Relaxed crystal structures

C3H3N3S3 (P-1), relaxed in r2SCAN+rVV10:
{"group": "P-1", "cell": {"a": 6.974, "b": 8.815, "c": 11.302, "alpha": 78.68, "beta": 72.95, "gamma": 74.94}, "sites": [["C", "2i", 0.2394, 0.2789, 0.1711], ["C", "2i", 0.2454, 0.732, 0.3621], ["C", "2i", 0.2486, 0.4605, 0.9794], ["C", "2i", 0.2521, 0.5485, 0.5522], ["C", "2i", 0.2512, 0.1847, 0.9807], ["C", "2i", 0.2551, 0.8234, 0.549], ["H", "2i", 0.2358, 0.5172, 0.149], ["H", "2i", 0.2336, 0.4964, 0.3879], ["H", "2i", 0.2432, 0.0514, 0.1507], ["H", "2i", 0.2474, 0.9588, 0.3812], ["H", "2i", 0.2612, 0.3568, 0.8295], ["H", "2i", 0.2709, 0.6478, 0.6967], ["N", "2i", 0.234, 0.4268, 0.1048], ["N", "2i", 0.2431, 0.5857, 0.4303], ["N", "2i", 0.2405, 0.1645, 0.1059], ["N", "2i", 0.2512, 0.8456, 0.4261], ["N", "2i", 0.2523, 0.3369, 0.9236], ["N", "2i", 0.2702, 0.6689, 0.6039], ["S", "2i", 0.2362, 0.7683, 0.2142], ["S", "2i", 0.2397, 0.3694, 0.6292], ["S", "2i", 0.25, 0.2416, 0.3191], ["S", "2i", 0.2399, 0.9672, 0.6258], ["S", "2i", 0.2612, 0.64, 0.903], ["S", "2i", 0.2642, 0.0412, 0.9042]]}

C4H2BN (R3m), relaxed in r2SCAN+rVV10:
{"group": "R3m", "cell": {"a": 2.511, "c": 29.971}, "sites": [["B", "3a", 0, 0, 0.3333], ["N", "3a", 0, 0, 0.6666], ["H", "3a", 0, 0, 0.088], ["H", "3a", 0, 0, 0.9126], ["C", "3a", 0, 0, 0.1248], ["C", "3a", 0, 0, 0.8758], ["C", "3a", 0, 0, 0.4744], ["C", "3a", 0, 0, 0.5262]]}

C4H2B3N3 (R3m), relaxed in r2SCAN+rVV10:
{"group": "R3m", "cell": {"a": 2.507, "c": 49.573}, "sites": [["B", "3a", 0, 0, 0.3333], ["N", "3a", 0, 0, 0.6666], ["N", "3a", 0, 0, 0.3992], ["N", "3a", 0, 0, 0.2674], ["B", "3a", 0, 0, 0.7325], ["B", "3a", 0, 0, 0.6007], ["H", "3a", 0, 0, 0.1187], ["H", "3a", 0, 0, 0.8809], ["C", "3a", 0, 0, 0.1409], ["C", "3a", 0, 0, 0.8586], ["C", "3a", 0, 0, 0.4841], ["C", "3a", 0, 0, 0.5154]]}

C3HB2N2 (P-3m1), relaxed in r2SCAN+rVV10:
{"group": "P-3m1", "cell": {"a": 2.507, "c": 21.861}, "sites": [["C", "2d", "1/3", "2/3", 0.0117], ["C", "2d", "1/3", "2/3", 0.0825], ["C", "2c", 0, 0, 0.1048], ["H", "2c", 0, 0, 0.1553], ["B", "2d", "1/3", "2/3", 0.276], ["N", "2d", "1/3", "2/3", 0.724], ["N", "2d", "1/3", "2/3", 0.4254], ["B", "2d", "1/3", "2/3", 0.5746]]}

LiB6C (Amm2), relaxed in r2SCAN+rVV10:
{"group": "Amm2", "cell": {"a": 4.429, "b": 8.859, "c": 6.176}, "sites": [["B", "8f", 0.3032, 0.1009, 0], ["B", "4d", 0, 0.1713, 0.1601], ["B", "4d", 0, 0.1716, 0.8404], ["B", "4c", 0.2006, 0, 0.2401], ["B", "4c", 0.2001, 0, 0.76], ["C", "2b", 0.5, 0, 0.39], ["C", "2b", 0.5, 0, 0.6093], ["Li", "4e", 0.5, 0.2628, 0.2315]]}

C4HB3N3 (R-3m), relaxed in r2SCAN+rVV10:
{"group": "R-3m", "cell": {"a": 2.506, "c": 91.211}, "sites": [["H", "6c", 0, 0, 0.1182], ["C", "6c", 0, 0, 0.1303], ["C", "6c", 0, 0, 0.1977], ["C", "6c", 0, 0, 0.1807], ["C", "6c", 0, 0, 0.4915], ["B", "6c", 0, 0, 0.3512], ["N", "6c", 0, 0, 0.3154], ["N", "6c", 0, 0, 0.387], ["B", "6c", 0, 0, 0.2797], ["B", "6c", 0, 0, 0.4228], ["N", "6c", 0, 0, 0.2439]]}
